Relaxed crystal structures

Lu2TeO6 (P212121), relaxed in r2SCAN:
{"group": "P2_12_12_1", "cell": {"a": 8.988, "b": 5.077, "c": 10.357}, "sites": [["Lu", "4a", 0.8849, 0.2458, 0.3387], ["Lu", "4a", 0.5579, 0.7496, 0.4026], ["Te", "4a", 0.2513, 0.2484, 0.3765], ["O", "4a", 0.3939, 0.4596, 0.4651], ["O", "4a", 0.2414, 0.0344, 0.53], ["O", "4a", 0.0908, 0.4801, 0.4306], ["O", "4a", 0.093, 0.0406, 0.3054], ["O", "4a", 0.2698, 0.4458, 0.2188], ["O", "4a", 0.3993, 0.0252, 0.2978]]}

Lu2TeO6 (P212121), relaxed in r2SCAN:
{"group": "P2_12_12_1", "cell": {"a": 8.954, "b": 5.177, "c": 9.804}, "sites": [["Lu", "4a", 0.8543, 0.2661, 0.2868], ["Lu", "4a", 0.5331, 0.7097, 0.3838], ["Te", "4a", 0.245, 0.287, 0.3998], ["O", "4a", 0.3926, 0.441, 0.5132], ["O", "4a", 0.2001, 0.0803, 0.5536], ["O", "4a", 0.1089, 0.5726, 0.4296], ["O", "4a", 0.0933, 0.1569, 0.2803], ["O", "4a", 0.3346, 0.492, 0.2537], ["O", "4a", 0.3662, 0.0135, 0.3211]]}

Lu2TeO6 (P2/c), relaxed in r2SCAN:
{"group": "P2/c", "cell": {"a": 7.536, "b": 5.312, "c": 11.255, "beta": 104.21}, "sites": [["Lu", "2e", 0, 0.7451, 0.25], ["Lu", "2f", 0.5, 0.6892, 0.25], ["Lu", "4g", 0.2135, 0.1888, 0.0781], ["Te", "4g", 0.2734, 0.2588, 0.3847], ["O", "4g", 0.1542, 0.5468, 0.4313], ["O", "4g", 0.5096, 0.3741, 0.384], ["O", "4g", 0.2932, -0.0229, 0.2744], ["O", "4g", 0.361, 0.1465, 0.55], ["O", "4g", 0.0554, 0.0574, 0.3933], ["O", "4g", 0.203, 0.452, 0.2272]]}

Y2WO6 (P212121), no spin, relaxed in r2SCAN:
{"group": "P2_12_12_1", "cell": {"a": 8.93, "b": 5.282, "c": 10.238}, "sites": [["Y", "4a", 0.888, 0.1873, 0.3149], ["Y", "4a", 0.5773, 0.7429, 0.4538], ["W", "4a", 0.2663, 0.2284, 0.3831], ["O", "4a", 0.2252, 0.1076, 0.5571], ["O", "4a", 0.3732, 0.4881, 0.4656], ["O", "4a", 0.4126, 1.0068, 0.3464], ["O", "4a", 0.2729, 0.3613, 0.2101], ["O", "4a", 0.106, -0.0243, 0.3425], ["O", "4a", 0.0778, 0.4633, 0.3879]]}

Hf2TeO6 (P21/c), relaxed in r2SCAN:
{"group": "P2_1/c", "cell": {"a": 16.615, "b": 5.042, "c": 5.387, "beta": 93.05}, "sites": [["Te", "4e", 0.1107, 0.016, 0.2447], ["Hf", "4e", 0.2642, 0.9611, 0.8635], ["Hf", "4e", 0.4297, 0.0375, 0.2358], ["O", "4e", 0.075, 0.3451, 0.4118], ["O", "4e", 0.1848, 0.7984, 0.5514], ["O", "4e", 0.2117, 0.3167, 0.6919], ["O", "4e", 0.3332, 0.7149, 0.6685], ["O", "4e", 0.3614, 0.2909, 0.4292], ["O", "4e", 0.487, 0.7514, 0.4725]]}

Hf2TeO6 (P21), relaxed in r2SCAN:
{"group": "P2_1", "cell": {"a": 8.654, "b": 5.222, "c": 5.372, "beta": 102.37}, "sites": [["Hf", "2a", 0.1664, 0.04, 0.1435], ["Hf", "2a", 0.1612, 0.457, 0.6452], ["Te", "2a", 0.3982, -0.0424, 0.7183], ["O", "2a", 0.0369, 0.3244, 0.9222], ["O", "2a", 0.0383, 0.1797, 0.4161], ["O", "2a", 0.267, 0.7611, 0.9192], ["O", "2a", 0.3186, 0.2261, 0.9171], ["O", "2a", 0.3315, 0.2255, 0.4531], ["O", "2a", 0.2639, 0.7513, 0.4477]]}

CaTa2O6 (Pnma), relaxed in r2SCAN:
{"group": "Pnma", "cell": {"a": 11.093, "b": 7.505, "c": 5.363}, "sites": [["Ca", "4c", 0.0419, 0.25, 0.5416], ["Ta", "8d", 0.1411, 0.9944, 0.038], ["O", "8d", 0.9759, 0.0406, 0.2288], ["O", "8d", 0.2122, 0.061, 0.3704], ["O", "4c", 0.1449, 0.25, 0.9479], ["O", "4c", 0.878, 0.25, 0.8369]]}
